Relaxed surfaces of NaScS2 (R-3m)

Miller indices refer to the conventional cell with roughly a = 3.8 Å, c = 19.9 Å. A slab's termination, or an adsorbate's site, needn't be the most stable one. Unless it was free, the lattice is the bulk crystal's, which may come from another functional.

A (10-14) slab (6 Na, 12 S and 6 Sc atoms), relaxed in r2SCAN:
24
Lattice="3.7604 0 0 0 7.8717 0 0 0 28.7186" pbc="T T F"
S 0 4.659 7.402
Na 1.88 2.484 7.492
S 0 0.255 7.67
Sc 1.88 6.309 7.786
Na 0 4.263 10.247
Sc 0 0.377 10.263
S 1.88 6.424 10.258
S 1.88 2.138 10.386
S 0 0.362 12.871
Sc 1.88 2.146 13
Na 1.88 6.076 13.038
S 0 3.932 13.119
S 1.88 2.143 15.599
Sc 0 3.929 15.718
Na 0 7.871 15.681
S 1.88 5.713 15.848
S 0 3.937 18.332
Na 1.88 1.812 18.471
Sc 1.88 5.698 18.456
S 0 7.523 18.461
Sc 0 7.638 20.932
S 1.88 5.82 21.049
Na 0 3.591 21.226
S 1.88 1.416 21.317

A (10-17) slab (14 Na, 28 S and 14 Sc atoms), relaxed in r2SCAN:
56
Lattice="7.5208 0 0 -1.8802 10.0424 0 0 0 29.8043" pbc="T T F"
Na 5.64 9.624 7.55
S 0 7.848 8.163
S 3.761 7.847 8.163
S 0.006 4.466 8.837
Sc 1.878 6.185 8.763
Sc 5.642 6.172 8.798
S 3.755 4.482 8.852
Na 1.91 2.541 9.6
Na 5.61 2.542 9.598
S 3.761 0.446 10.24
S -0.001 0.457 10.182
Sc 0.018 8.752 10.584
Sc 3.742 8.751 10.587
S 1.879 6.99 11.104
S 5.642 7.001 11.124
Na -0.001 4.914 11.705
Na 3.761 4.921 11.713
S 1.878 2.903 12.402
S 5.643 2.903 12.4
Sc 3.76 1.141 12.743
Sc 0 1.155 12.755
S -0.008 9.441 13.105
S 3.768 9.44 13.107
Na 1.88 7.407 13.88
Na 5.641 7.406 13.886
S 3.759 5.362 14.546
S 0.001 5.362 14.553
Sc 1.885 3.603 14.903
Sc 5.636 3.604 14.901
S -0.001 1.845 15.251
S 3.761 1.845 15.259
Na 0 9.843 15.918
Na 3.761 9.842 15.924
S 1.873 7.809 16.698
S 5.648 7.808 16.7
Sc 0 6.051 17.049
Sc 3.76 6.065 17.061
S 1.878 4.303 17.404
S 5.643 4.303 17.402
Na 0.001 2.293 18.1
Na 3.76 2.286 18.091
S 1.879 0.205 18.68
S 5.642 0.217 18.7
Sc 1.899 8.498 19.218
Sc 5.622 8.497 19.22
S 0.001 6.75 19.622
S 3.76 6.76 19.564
Na 1.911 4.665 20.206
Na 5.611 4.665 20.204
Sc 1.878 1.034 21.006
Sc 5.642 1.022 21.042
S -0.006 2.74 20.968
S 3.766 2.725 20.952
S 1.879 9.402 21.641
S 5.641 9.401 21.641
Na 0 7.625 22.254
